Relaxed structures from a DFT study of W on Cu's site at the 1/2⟨110⟩ 60° dislocation in Cu (Fm-3m)

They can include metastable forms and reference structures, such as a clean host or a free molecule. Learned potentials proposed many of the starting structures, and made any amorphous part.

The defect in the dipole's cell (Cu629W), relaxed in PBEsol with the first 426 atoms held:
630
Lattice="38.3183 0 -0.6299 1.134 24.7042 0.6525 0 0 7.559" pbc="T T T"
Cu 18.339 0.992 -0.262
Cu 37.302 9.267 -0.253
Cu 22.832 0.849 -0.23
Cu 27.319 0.823 -0.156
Cu 19.851 2.97 -0.183
Cu 34.447 11.239 -0.177
Cu 31.819 0.883 -0.057
Cu 24.316 2.868 -0.147
Cu 28.772 2.868 -0.083
Cu 25.798 4.902 -0.086
Cu 21.376 4.965 -0.121
Cu 16.905 5.121 -0.135
Cu 22.924 6.986 -0.073
Cu 27.272 6.958 -0.053
Cu 31.613 7.018 -0.056
Cu 18.603 7.118 -0.092
Cu 35.933 7.139 -0.117
Cu 33.022 9.123 -0.106
Cu 30.176 11.139 -0.064
Cu 31.607 13.244 -0.091
Cu 33.232 2.956 -0.027
Cu 37.722 3.107 0.033
Cu 30.205 4.933 -0.049
Cu 34.618 5.036 -0.019
Cu 24.434 9.028 -0.037
Cu 28.729 9.04 -0.048
Cu 20.152 9.137 -0.045
Cu 25.911 11.092 -0.016
Cu 21.645 11.161 -0.004
Cu 23.115 13.19 0.03
Cu 27.36 13.18 -0.005
Cu 28.777 15.287 0.007
Cu 30.151 17.4 0.036
Cu 24.568 15.238 0.063
Cu 20.353 15.375 0.083
Cu 25.974 17.339 0.115
Cu 21.868 17.389 0.132
Cu 24.024 19.441 0.17
Cu 28.649 19.459 0.201
Cu 1.882 7.311 0.271
Cu 25.514 21.459 0.269
Cu 22.476 23.546 0.329
Cu 30.078 21.494 0.379
Cu 26.986 23.493 0.387
Cu 31.522 23.528 0.525
Cu 0.779 5.183 0.729
Cu 3.948 3.23 0.837
Cu 20.588 0.906 1.011
Cu 16.083 1.089 0.986
Cu 11.574 1.232 0.953
Cu 8.514 3.272 1.002
Cu 5.376 5.264 1.049
Cu 25.073 0.823 1.06
Cu 22.087 2.905 1.091
Cu 26.544 2.857 1.143
Cu 17.604 3.058 1.067
Cu 13.071 3.241 1.051
Cu 19.151 5.034 1.129
Cu 14.624 5.216 1.125
Cu 9.965 5.306 1.124
Cu 38.073 7.225 1.056
Cu 35.164 9.186 1.094
Cu 33.741 13.292 1.095
Cu 29.57 0.842 1.157
Cu 34.068 0.947 1.237
Cu 31.001 2.902 1.207
Cu 23.59 4.921 1.154
Cu 28.002 4.907 1.194
Cu 32.408 4.977 1.225
Cu 20.756 7.04 1.176
Cu 25.098 6.959 1.198
Cu 29.444 6.98 1.209
Cu 33.777 7.071 1.185
Cu 16.478 7.215 1.163
Cu 8.213 7.37 1.197
Cu 12.332 7.409 1.169
Cu 26.582 9.021 1.222
Cu 22.288 9.067 1.22
Cu 30.876 9.075 1.191
Cu 18.027 9.23 1.212
Cu 13.807 9.441 1.219
Cu 28.043 11.108 1.226
Cu 32.311 11.181 1.15
Cu 29.481 13.21 1.22
Cu 30.89 15.311 1.211
Cu 32.265 17.403 1.168
Cu 35.471 3.026 1.258
Cu 36.843 5.107 1.274
Cu 23.778 11.107 1.253
Cu 19.519 11.247 1.256
Cu 15.279 11.455 1.26
Cu 25.239 13.164 1.277
Cu 20.992 13.262 1.296
Cu 16.753 13.47 1.3
Cu 22.46 15.28 1.336
Cu 26.672 15.254 1.301
Cu 18.243 15.485 1.344
Cu 4.005 7.338 1.35
Cu 23.921 17.324 1.386
Cu 28.05 17.378 1.352
Cu 19.789 17.499 1.393
Cu 15.524 17.684 1.382
Cu 26.353 19.438 1.435
Cu 21.692 19.502 1.432
Cu 17.148 19.687 1.429
Cu 30.935 19.482 1.532
Cu 23.237 21.484 1.509
Cu 18.7 21.659 1.49
Cu 14.21 21.822 1.469
Cu 15.713 23.815 1.548
Cu 27.796 21.473 1.567
Cu 24.729 23.501 1.611
Cu 20.22 23.628 1.573
Cu 32.362 21.517 1.75
Cu 29.252 23.505 1.707
Cu 33.785 23.576 1.852
Cu 1.669 3.186 1.986
Cu 13.827 1.177 2.232
Cu 6.231 3.251 2.2
Cu 3.078 5.236 2.17
Cu 22.832 0.849 2.29
Cu 18.339 0.992 2.257
Cu 19.851 2.97 2.336
Cu 15.343 3.156 2.32
Cu 10.794 3.279 2.294
Cu 37.302 9.267 2.267
Cu 34.447 11.239 2.343
Cu 27.319 0.823 2.363
Cu 24.316 2.868 2.373
Cu 28.772 2.868 2.437
Cu 25.798 4.902 2.434
Cu 21.376 4.965 2.399
Cu 16.905 5.121 2.384
Cu 7.662 5.286 2.365
Cu 12.299 5.29 2.387
Cu 22.924 6.986 2.447
Cu 18.603 7.118 2.427
Cu 35.933 7.139 2.403
Cu 14.389 7.326 2.424
Cu 10.282 7.41 2.438
Cu 33.022 9.123 2.414
Cu 31.607 13.244 2.429
Cu 33.018 15.344 2.383
Cu 31.819 0.883 2.463
Cu 33.232 2.956 2.492
Cu 30.205 4.933 2.47
Cu 34.618 5.036 2.501
Cu 27.272 6.958 2.466
Cu 31.613 7.018 2.463
Cu 6.117 7.343 2.503
Cu 24.434 9.028 2.483
Cu 28.729 9.04 2.472
Cu 20.152 9.137 2.475
Cu 15.915 9.339 2.473
Cu 11.7 9.499 2.49
Cu 25.911 11.092 2.504
Cu 30.176 11.139 2.456
Cu 21.645 11.161 2.515
Cu 17.398 11.351 2.517
Cu 13.156 11.537 2.525
Cu 23.115 13.19 2.549
Cu 27.36 13.18 2.514
Cu 28.777 15.287 2.526
Cu 37.722 3.107 2.552
Cu 18.872 13.364 2.558
Cu 14.627 13.561 2.56
Cu 24.568 15.238 2.583
Cu 20.353 15.375 2.603
Cu 16.121 15.583 2.602
Cu 25.974 17.339 2.635
Cu 30.151 17.4 2.555
Cu 21.868 17.389 2.652
Cu 17.672 17.601 2.65
Cu 24.025 19.441 2.689
Cu 28.649 19.459 2.72
Cu 19.401 19.596 2.692
Cu 14.919 19.76 2.68
Cu 16.449 21.751 2.742
Cu 1.882 7.311 2.79
Cu 25.514 21.459 2.788
Cu 20.964 21.561 2.758
Cu 22.476 23.546 2.849
Cu 17.964 23.725 2.821
Cu 13.468 23.881 2.791
Cu 30.078 21.494 2.898
Cu 26.986 23.493 2.907
Cu 31.522 23.528 3.045
Cu 0.779 5.183 3.249
Cu 3.948 3.23 3.357
Cu 20.588 0.906 3.531
Cu 16.083 1.089 3.505
Cu 11.574 1.232 3.472
Cu 8.514 3.272 3.521
Cu 25.073 0.823 3.579
Cu 22.087 2.905 3.61
Cu 17.604 3.058 3.587
Cu 13.071 3.241 3.571
Cu 19.151 5.034 3.649
Cu 14.624 5.216 3.644
Cu 5.376 5.264 3.569
Cu 9.965 5.306 3.644
Cu 38.073 7.225 3.576
Cu 35.164 9.186 3.614
Cu 33.741 13.292 3.615
Cu 29.57 0.842 3.676
Cu 26.544 2.857 3.662
Cu 31.001 2.902 3.727
Cu 23.59 4.921 3.674
Cu 28.002 4.907 3.713
Cu 32.408 4.977 3.744
Cu 20.756 7.04 3.696
Cu 25.098 6.959 3.718
Cu 29.444 6.98 3.729
Cu 33.777 7.071 3.705
Cu 16.478 7.215 3.683
Cu 8.213 7.37 3.717
Cu 12.332 7.409 3.689
Cu 26.582 9.021 3.741
Cu 22.288 9.067 3.739
Cu 30.876 9.075 3.711
Cu 18.027 9.23 3.732
Cu 13.807 9.441 3.739
Cu 28.043 11.108 3.746
Cu 32.311 11.181 3.669
Cu 29.481 13.21 3.74
Cu 30.89 15.311 3.731
Cu 32.265 17.403 3.688
Cu 34.068 0.947 3.757
Cu 35.471 3.026 3.777
Cu 36.843 5.107 3.793
Cu 23.778 11.107 3.772
Cu 19.519 11.247 3.776
Cu 15.279 11.455 3.779
Cu 25.239 13.164 3.796
Cu 20.992 13.262 3.816
Cu 16.753 13.47 3.819
Cu 26.672 15.254 3.821
Cu 4.005 7.338 3.87
Cu 22.46 15.28 3.855
Cu 18.243 15.485 3.864
Cu 23.921 17.324 3.905
Cu 28.05 17.378 3.872
Cu 19.789 17.499 3.913
Cu 15.524 17.684 3.902
Cu 17.148 19.687 3.948
Cu 26.353 19.438 3.955
Cu 21.692 19.502 3.951
Cu 23.237 21.484 4.028
Cu 18.7 21.659 4.01
Cu 14.21 21.822 3.989
Cu 30.935 19.482 4.052
Cu 27.796 21.473 4.087
Cu 24.729 23.501 4.13
Cu 20.22 23.628 4.093
Cu 15.713 23.815 4.068
Cu 29.252 23.505 4.226
Cu 32.362 21.517 4.27
Cu 33.785 23.576 4.372
Cu 1.669 3.186 4.505
Cu 6.231 3.251 4.719
Cu 3.078 5.236 4.69
Cu 22.832 0.849 4.81
Cu 18.339 0.992 4.777
Cu 13.827 1.177 4.751
Cu 15.343 3.156 4.84
Cu 10.794 3.279 4.814
Cu 37.302 9.267 4.786
Cu 27.319 0.823 4.883
Cu 24.316 2.868 4.892
Cu 19.851 2.97 4.856
Cu 21.376 4.965 4.919
Cu 16.905 5.121 4.904
Cu 7.662 5.286 4.885
Cu 12.299 5.29 4.907
Cu 18.603 7.118 4.947
Cu 35.933 7.139 4.922
Cu 14.389 7.326 4.943
Cu 33.022 9.123 4.934
Cu 34.447 11.239 4.862
Cu 31.607 13.244 4.948
Cu 33.018 15.344 4.902
Cu 31.819 0.883 4.982
Cu 28.772 2.868 4.956
Cu 33.232 2.956 5.012
Cu 25.798 4.902 4.953
Cu 30.205 4.933 4.99
Cu 34.618 5.036 5.02
Cu 22.924 6.986 4.966
Cu 27.272 6.958 4.986
Cu 31.613 7.018 4.983
Cu 6.117 7.343 5.022
Cu 10.282 7.41 4.958
Cu 24.434 9.028 5.003
Cu 28.729 9.04 4.992
Cu 20.152 9.137 4.994
Cu 15.915 9.339 4.992
Cu 11.7 9.499 5.01
Cu 25.911 11.092 5.023
Cu 30.176 11.139 4.975
Cu 21.645 11.161 5.035
Cu 17.398 11.351 5.037
Cu 13.156 11.537 5.045
Cu 27.36 13.18 5.034
Cu 28.777 15.287 5.046
Cu 37.722 3.107 5.072
Cu 23.115 13.19 5.069
Cu 18.872 13.364 5.078
Cu 14.627 13.561 5.08
Cu 24.568 15.238 5.102
Cu 20.353 15.375 5.122
Cu 16.121 15.583 5.122
Cu 30.151 17.4 5.075
Cu 25.974 17.339 5.155
Cu 21.868 17.389 5.172
Cu 17.672 17.601 5.17
Cu 24.024 19.441 5.209
Cu 28.649 19.459 5.24
Cu 19.401 19.596 5.211
Cu 14.919 19.76 5.199
Cu 1.882 7.311 5.31
Cu 25.514 21.459 5.308
Cu 20.964 21.561 5.278
Cu 16.449 21.751 5.262
Cu 17.964 23.725 5.341
Cu 13.468 23.881 5.311
Cu 30.078 21.494 5.418
Cu 22.476 23.546 5.368
Cu 26.986 23.493 5.427
Cu 31.522 23.528 5.564
Cu 0.779 5.183 5.768
Cu 3.948 3.23 5.877
Cu 16.083 1.089 6.025
Cu 11.574 1.232 5.992
Cu 8.514 3.272 6.041
Cu 25.073 0.823 6.099
Cu 20.588 0.906 6.05
Cu 22.087 2.905 6.13
Cu 17.604 3.058 6.107
Cu 13.071 3.241 6.09
Cu 5.376 5.264 6.088
Cu 38.073 7.225 6.096
Cu 35.164 9.186 6.133
Cu 33.741 13.292 6.134
Cu 29.57 0.842 6.196
Cu 26.544 2.857 6.182
Cu 31.001 2.902 6.247
Cu 23.59 4.921 6.194
Cu 28.002 4.907 6.233
Cu 19.151 5.034 6.168
Cu 14.624 5.216 6.164
Cu 9.965 5.306 6.164
Cu 20.756 7.04 6.215
Cu 25.098 6.959 6.237
Cu 29.444 6.98 6.249
Cu 33.777 7.071 6.224
Cu 16.478 7.215 6.202
Cu 8.213 7.37 6.236
Cu 12.332 7.409 6.209
Cu 30.876 9.075 6.231
Cu 32.311 11.181 6.189
Cu 32.265 17.403 6.207
Cu 34.068 0.947 6.277
Cu 35.471 3.026 6.297
Cu 32.408 4.977 6.264
Cu 36.843 5.107 6.313
Cu 26.582 9.021 6.261
Cu 22.288 9.067 6.259
Cu 18.027 9.23 6.251
Cu 13.807 9.441 6.258
Cu 23.778 11.107 6.292
Cu 28.043 11.108 6.265
Cu 19.519 11.247 6.296
Cu 15.279 11.455 6.299
Cu 25.239 13.164 6.316
Cu 29.481 13.21 6.259
Cu 20.992 13.262 6.335
Cu 16.753 13.47 6.339
Cu 26.672 15.254 6.34
Cu 30.89 15.311 6.251
Cu 4.005 7.338 6.389
Cu 22.46 15.28 6.375
Cu 18.243 15.485 6.384
Cu 23.921 17.324 6.425
Cu 28.05 17.378 6.392
Cu 19.789 17.499 6.433
Cu 15.524 17.684 6.422
Cu 26.353 19.438 6.475
Cu 21.692 19.502 6.471
Cu 17.148 19.687 6.468
Cu 23.237 21.484 6.548
Cu 18.7 21.659 6.53
Cu 14.21 21.822 6.509
Cu 30.935 19.482 6.572
Cu 27.796 21.473 6.606
Cu 24.729 23.501 6.65
Cu 20.22 23.628 6.614
Cu 15.713 23.815 6.588
Cu 29.252 23.505 6.746
Cu 32.362 21.517 6.789
Cu 33.785 23.576 6.892
Cu 1.669 3.186 7.025
Cu 6.231 3.251 7.239
Cu 3.078 5.236 7.209
Cu 13.827 1.177 7.271
Cu 10.794 3.279 7.334
Cu 15.343 3.156 7.359
Cu 7.662 5.286 7.405
Cu 12.299 5.29 7.426
Cu 33.018 15.344 7.422
Cu 6.117 7.343 7.542
Cu 14.389 7.326 7.463
Cu 10.282 7.41 7.478
Cu 15.915 9.339 7.512
Cu 11.7 9.499 7.53
Cu 17.398 11.351 7.556
Cu 13.156 11.537 7.565
Cu 18.872 13.364 7.599
Cu 14.627 13.561 7.599
Cu 16.121 15.583 7.641
Cu 17.672 17.601 7.689
Cu 19.401 19.596 7.732
Cu 14.919 19.76 7.72
Cu 20.964 21.561 7.798
Cu 16.449 21.751 7.781
Cu 13.468 23.881 7.83
Cu 17.964 23.725 7.86
Cu 36.319 1.029 0.006
Cu 33.236 19.516 0.436
Cu 34.637 21.572 0.59
Cu 36.042 23.651 0.635
Cu 2.517 1.183 0.718
Cu 37.766 19.653 0.664
Cu 39.141 21.737 0.675
Cu 36.512 17.537 0.843
Cu 7.054 1.239 0.868
Cu 38.009 13.444 0.907
Cu 36.582 11.314 0.997
Cu 35.151 15.406 1.003
Cu 9.597 9.492 1.249
Cu 5.381 9.429 1.328
Cu 6.793 11.529 1.326
Cu 11.032 11.575 1.277
Cu 8.233 13.634 1.326
Cu 12.497 13.624 1.303
Cu 5.418 15.635 1.34
Cu 9.702 15.719 1.335
Cu 13.989 15.658 1.337
Cu 2.46 17.686 1.344
Cu 6.882 17.768 1.329
Cu 3.866 19.807 1.317
Cu 2.23 23.816 1.325
Cu 2.534 11.458 1.441
Cu 3.966 13.555 1.392
Cu 1.099 15.566 1.444
Cu 11.194 17.779 1.36
Cu 8.304 19.843 1.366
Cu 12.708 19.812 1.406
Cu 5.295 21.861 1.355
Cu 9.757 21.884 1.421
Cu 6.732 23.908 1.413
Cu 1.12 9.351 1.524
Cu 11.227 23.914 1.505
Cu 0.258 1.11 1.929
Cu 35.521 19.576 1.855
Cu 36.896 21.654 1.903
Cu 38.295 23.738 1.925
Cu 38.648 17.618 2.028
Cu 4.785 1.22 2.053
Cu 9.322 1.253 2.181
Cu 38.712 11.389 2.162
Cu 37.282 15.49 2.156
Cu 34.388 17.446 2.241
Cu 35.876 13.361 2.262
Cu 36.319 1.028 2.526
Cu 7.492 9.458 2.54
Cu 4.666 11.493 2.633
Cu 8.913 11.562 2.556
Cu 6.102 13.591 2.61
Cu 10.363 13.649 2.57
Cu 3.237 15.599 2.649
Cu 7.555 15.702 2.601
Cu 11.849 15.705 2.594
W 4.672 17.732 2.608
Cu 13.361 17.743 2.632
Cu 9.031 17.787 2.611
Cu 1.664 19.726 2.579
Cu 6.113 19.85 2.612
Cu 10.505 19.84 2.649
Cu 3.059 21.814 2.588
Cu 7.54 21.896 2.649
Cu 4.481 23.879 2.623
Cu 3.255 9.403 2.669
Cu 1.82 13.502 2.716
Cu 11.982 21.868 2.711
Cu 8.992 23.93 2.726
Cu 33.235 19.514 2.956
Cu 34.636 21.571 3.109
Cu 2.517 1.183 3.239
Cu 37.765 19.653 3.182
Cu 39.141 21.738 3.193
Cu 36.042 23.65 3.155
Cu 7.054 1.24 3.388
Cu 38.01 13.445 3.428
Cu 36.513 17.537 3.361
Cu 36.582 11.313 3.518
Cu 35.151 15.406 3.524
Cu 5.38 9.429 3.85
Cu 9.597 9.491 3.769
Cu 6.793 11.529 3.846
Cu 11.032 11.574 3.796
Cu 8.233 13.634 3.844
Cu 12.496 13.624 3.822
Cu 2.231 23.816 3.846
Cu 3.964 13.555 3.915
Cu 5.413 15.636 3.894
Cu 9.702 15.719 3.853
Cu 13.989 15.658 3.858
Cu 2.466 17.684 3.9
Cu 6.883 17.766 3.886
Cu 11.195 17.778 3.88
Cu 3.866 19.809 3.869
Cu 8.304 19.843 3.89
Cu 12.708 19.813 3.927
Cu 5.296 21.862 3.877
Cu 9.756 21.886 3.943
Cu 6.734 23.908 3.934
Cu 1.119 9.35 4.044
Cu 2.533 11.457 3.963
Cu 1.1 15.566 3.967
Cu 11.228 23.915 4.026
Cu 0.256 1.116 4.446
Cu 35.523 19.575 4.375
Cu 36.893 21.656 4.423
Cu 38.296 23.737 4.445
Cu 4.785 1.22 4.572
Cu 38.64 17.621 4.557
Cu 9.317 1.247 4.701
Cu 38.717 11.397 4.681
Cu 37.285 15.492 4.676
Cu 35.876 13.362 4.781
Cu 34.382 17.446 4.756
Cu 36.319 1.029 5.046
Cu 7.493 9.454 5.057
Cu 8.913 11.563 5.075
Cu 6.107 13.583 5.138
Cu 10.366 13.646 5.089
Cu 7.561 15.697 5.123
Cu 11.848 15.705 5.113
Cu 13.367 17.744 5.148
Cu 9.04 17.784 5.14
Cu 1.658 19.73 5.101
Cu 6.086 19.815 5.132
Cu 3.053 21.82 5.117
Cu 4.481 23.874 5.143
Cu 3.256 9.404 5.189
Cu 4.667 11.497 5.154
Cu 1.829 13.519 5.236
Cu 3.254 15.629 5.172
Cu 4.671 17.73 5.15
Cu 10.5 19.838 5.169
Cu 7.522 21.874 5.17
Cu 11.982 21.867 5.23
Cu 8.981 23.919 5.246
Cu 33.238 19.514 5.476
Cu 34.635 21.573 5.629
Cu 37.761 19.655 5.702
Cu 39.138 21.739 5.714
Cu 36.041 23.652 5.675
Cu 2.518 1.18 5.758
Cu 7.054 1.24 5.907
Cu 38.01 13.445 5.947
Cu 36.496 17.538 5.88
Cu 36.582 11.312 6.037
Cu 35.153 15.407 6.043
Cu 9.596 9.491 6.289
Cu 11.034 11.572 6.316
Cu 12.498 13.623 6.342
Cu 5.38 9.43 6.369
Cu 6.798 11.514 6.365
Cu 3.967 13.568 6.433
Cu 8.237 13.632 6.363
Cu 5.411 15.661 6.397
Cu 9.704 15.717 6.373
Cu 13.99 15.658 6.377
Cu 2.489 17.688 6.401
Cu 6.854 17.761 6.387
Cu 11.211 17.778 6.4
Cu 3.871 19.785 6.373
Cu 8.291 19.834 6.408
Cu 12.706 19.812 6.446
Cu 5.291 21.85 6.396
Cu 2.222 23.83 6.364
Cu 2.533 11.46 6.481
Cu 1.108 15.573 6.484
Cu 9.753 21.883 6.462
Cu 6.732 23.905 6.453
Cu 11.227 23.914 6.545
Cu 1.119 9.35 6.563
Cu 35.524 19.577 6.896
Cu 36.894 21.656 6.943
Cu 0.256 1.115 6.971
Cu 38.296 23.737 6.966
Cu 4.784 1.22 7.092
Cu 38.635 17.62 7.058
Cu 9.318 1.248 7.22
Cu 38.717 11.397 7.201
Cu 37.285 15.493 7.195
Cu 35.875 13.362 7.301
Cu 34.385 17.447 7.283
Cu 7.493 9.453 7.582
Cu 8.913 11.564 7.595
Cu 6.108 13.584 7.641
Cu 10.366 13.646 7.609
Cu 7.562 15.696 7.636
Cu 11.847 15.705 7.633
Cu 4.669 17.729 7.626
Cu 9.039 17.783 7.64
Cu 1.657 19.728 7.614
Cu 6.084 19.814 7.647
Cu 3.052 21.82 7.619
Cu 3.255 9.404 7.708
Cu 4.667 11.499 7.671
Cu 3.254 15.63 7.688
Cu 13.367 17.744 7.674
Cu 10.5 19.838 7.686
Cu 7.522 21.874 7.688
Cu 4.48 23.874 7.663
Cu 1.829 13.52 7.755
Cu 11.982 21.867 7.75
Cu 8.981 23.918 7.765

The defect in the perfect supercell (Cu242W), relaxed in PBEsol with the first 39 atoms held:
243
Lattice="19.6389 0 1.2598 10.9105 18.5157 1.2598 0 0 7.559" pbc="T T T"
Cu 6.546 6.172 1.26
Cu 8.001 8.229 1.26
Cu 7.274 4.115 2.52
Cu 8.728 6.172 2.52
Cu 5.819 8.229 2.52
Cu 10.183 8.229 2.52
Cu 16.002 10.287 2.52
Cu 20.366 10.287 2.52
Cu 17.457 12.344 2.52
Cu 18.912 14.401 2.52
Cu 6.546 6.172 3.78
Cu 8.001 8.229 3.78
Cu 18.184 10.287 3.78
Cu 22.548 10.287 3.78
Cu 19.639 12.344 3.78
Cu 7.274 4.115 5.039
Cu 8.728 6.172 5.039
Cu 5.819 8.229 5.039
Cu 10.183 8.229 5.039
Cu 16.002 10.287 5.039
Cu 20.366 10.287 5.039
Cu 17.457 12.344 5.039
Cu 18.912 14.401 5.039
Cu 6.546 6.172 6.299
Cu 8.001 8.229 6.299
Cu 18.184 10.287 6.299
Cu 22.548 10.287 6.299
Cu 19.639 12.344 6.299
Cu 7.274 4.115 7.559
Cu 8.728 6.172 7.559
Cu 5.819 8.229 7.559
Cu 10.183 8.229 7.559
Cu 16.002 10.287 7.559
Cu 20.366 10.287 7.559
Cu 17.457 12.344 7.559
Cu 18.912 14.401 7.559
Cu 18.184 10.287 8.819
Cu 22.548 10.287 8.819
Cu 19.639 12.344 8.819
Cu 0.037 0 0.019
Cu 2.207 0 1.268
Cu 6.551 0.001 1.256
Cu 10.905 0.001 1.26
Cu 15.236 -0.001 1.278
Cu 3.645 2.058 1.259
Cu 8.002 2.058 1.261
Cu 12.361 2.058 1.258
Cu 16.718 2.095 1.278
Cu 5.094 4.115 1.26
Cu 9.456 4.114 1.259
Cu 13.817 4.117 1.259
Cu 10.91 6.172 1.259
Cu 15.272 6.178 1.26
Cu 12.365 8.228 1.259
Cu 9.457 10.282 1.26
Cu 13.82 10.288 1.259
Cu 10.913 12.339 1.261
Cu 12.368 14.399 1.261
Cu 4.387 0 2.52
Cu 8.722 0 2.517
Cu 13.068 0.001 2.529
Cu 17.459 0 2.543
Cu 1.46 2.054 2.519
Cu 5.821 2.057 2.52
Cu 10.182 2.058 2.52
Cu 14.535 2.064 2.522
Cu 18.913 2.058 2.522
Cu 2.912 4.114 2.519
Cu 11.634 4.115 2.519
Cu 15.993 4.136 2.529
Cu 20.366 4.114 2.52
Cu 4.365 6.172 2.519
Cu 13.09 6.173 2.52
Cu 17.455 6.18 2.52
Cu 21.822 6.172 2.519
Cu 14.545 8.235 2.518
Cu 18.912 8.232 2.519
Cu 23.276 8.23 2.52
Cu 7.274 10.284 2.52
Cu 11.64 10.281 2.518
Cu 24.73 10.285 2.521
Cu 8.73 12.337 2.521
Cu 13.096 12.343 2.52
Cu 21.82 12.345 2.521
Cu 26.184 12.339 2.522
Cu 10.194 14.38 2.531
Cu 14.551 14.401 2.521
Cu 23.271 14.402 2.522
Cu 27.638 14.385 2.524
Cu 29.103 16.419 2.54
Cu 11.651 16.452 2.524
Cu 16.005 16.459 2.522
Cu 20.362 16.459 2.521
Cu 24.719 16.454 2.522
Cu 2.208 -0.001 3.772
Cu 6.553 0 3.783
Cu 10.888 0 3.78
Cu 15.261 0.004 3.779
Cu 3.642 2.058 3.78
Cu 8.002 2.057 3.778
Cu 12.36 2.059 3.78
Cu 16.721 2.068 3.779
Cu 5.095 4.114 3.779
Cu 9.453 4.116 3.779
Cu 13.814 4.119 3.779
Cu 18.18 4.118 3.78
Cu 10.908 6.172 3.78
Cu 15.267 6.191 3.779
Cu 19.64 6.174 3.78
Cu 12.365 8.229 3.779
Cu 16.729 8.234 3.78
Cu 21.095 8.231 3.78
Cu 9.457 10.282 3.78
Cu 13.82 10.287 3.78
Cu 10.919 12.325 3.781
Cu 15.277 12.344 3.78
Cu 24.003 12.346 3.78
Cu 12.372 14.397 3.781
Cu 16.732 14.4 3.78
Cu 21.091 14.402 3.78
Cu 25.459 14.404 3.782
Cu 13.826 16.457 3.78
Cu 18.183 16.459 3.781
Cu 22.544 16.458 3.78
Cu 26.911 16.458 3.786
Cu 10.925 18.512 3.781
Cu 0.039 0.002 5.023
Cu 4.371 0 5.039
Cu 8.724 0 5.044
Cu 13.068 0.001 5.032
Cu 17.455 0 5.018
Cu 1.467 2.062 5.038
Cu 5.824 2.058 5.038
Cu 10.18 2.057 5.038
Cu 14.535 2.064 5.036
Cu 18.913 2.057 5.034
Cu 2.914 4.115 5.038
Cu 11.635 4.115 5.039
Cu 15.992 4.136 5.029
Cu 20.366 4.112 5.038
Cu 4.365 6.171 5.039
Cu 13.09 6.173 5.039
Cu 17.455 6.179 5.038
Cu 21.82 6.169 5.039
Cu 14.545 8.235 5.042
Cu 18.911 8.232 5.039
Cu 23.274 8.227 5.039
Cu 7.273 10.284 5.04
Cu 11.64 10.28 5.042
Cu 24.729 10.284 5.039
Cu 8.731 12.336 5.039
Cu 13.096 12.343 5.04
Cu 21.821 12.344 5.04
Cu 26.184 12.341 5.04
Cu 10.193 14.38 5.031
Cu 14.552 14.401 5.041
Cu 23.274 14.402 5.04
Cu 27.644 14.398 5.04
Cu 29.104 16.448 5.041
Cu 11.651 16.451 5.038
Cu 16.003 16.458 5.04
Cu 20.365 16.459 5.04
Cu 24.726 16.462 5.041
Cu 2.197 0.002 6.3
Cu 6.546 0 6.301
Cu 10.906 0.001 6.298
Cu 15.239 0.001 6.282
Cu 3.648 2.059 6.299
Cu 8.002 2.057 6.299
Cu 12.36 2.057 6.299
Cu 16.721 2.096 6.28
Cu 5.094 4.114 6.3
Cu 9.456 4.114 6.298
Cu 13.817 4.117 6.299
Cu 18.186 4.131 6.296
Cu 10.909 6.171 6.299
Cu 15.272 6.177 6.299
Cu 19.64 6.177 6.297
Cu 12.365 8.228 6.3
Cu 16.729 8.234 6.3
Cu 21.094 8.231 6.298
Cu 9.456 10.281 6.299
Cu 13.82 10.288 6.301
Cu 10.914 12.338 6.3
Cu 15.275 12.344 6.3
Cu 24.003 12.344 6.3
Cu 12.369 14.399 6.301
Cu 16.73 14.402 6.3
Cu 21.091 14.402 6.3
Cu 25.459 14.403 6.3
Cu 13.825 16.458 6.301
Cu 18.183 16.459 6.298
Cu 22.541 16.458 6.301
Cu 26.912 16.458 6.298
Cu 29.107 16.422 7.542
Cu 4.37 0 7.56
Cu 8.729 0 7.557
Cu 13.079 -0.001 7.559
W 17.457 0 7.56
Cu 1.468 2.062 7.56
Cu 5.826 2.057 7.559
Cu 10.18 2.058 7.559
Cu 14.542 2.061 7.558
Cu 18.934 2.095 7.56
Cu 2.912 4.116 7.559
Cu 11.637 4.114 7.559
Cu 15.998 4.13 7.559
Cu 20.381 4.135 7.558
Cu 4.365 6.172 7.559
Cu 13.09 6.173 7.559
Cu 17.457 6.183 7.559
Cu 21.829 6.184 7.559
Cu 14.547 8.231 7.559
Cu 18.912 8.233 7.559
Cu 23.28 8.236 7.559
Cu 7.273 10.283 7.559
Cu 11.638 10.285 7.559
Cu 24.733 10.289 7.559
Cu 8.728 12.333 7.559
Cu 13.095 12.343 7.56
Cu 21.82 12.345 7.559
Cu 26.186 12.342 7.559
Cu 10.188 14.386 7.561
Cu 14.549 14.402 7.56
Cu 23.274 14.4 7.559
Cu 27.64 14.386 7.558
Cu 11.644 16.454 7.561
Cu 16.006 16.458 7.56
Cu 20.359 16.459 7.559
Cu 24.718 16.454 7.559
Cu 18.185 4.13 8.821
Cu 19.639 6.175 8.82
Cu 16.729 8.235 8.819
Cu 21.093 8.229 8.819
Cu 15.276 12.345 8.819
Cu 23.996 12.335 8.819
Cu 16.73 14.402 8.82
Cu 21.092 14.402 8.819
Cu 25.444 14.382 8.821
Cu 26.891 16.421 8.819
Cu 13.826 16.459 8.82
Cu 18.184 16.459 8.82
Cu 22.538 16.457 8.82
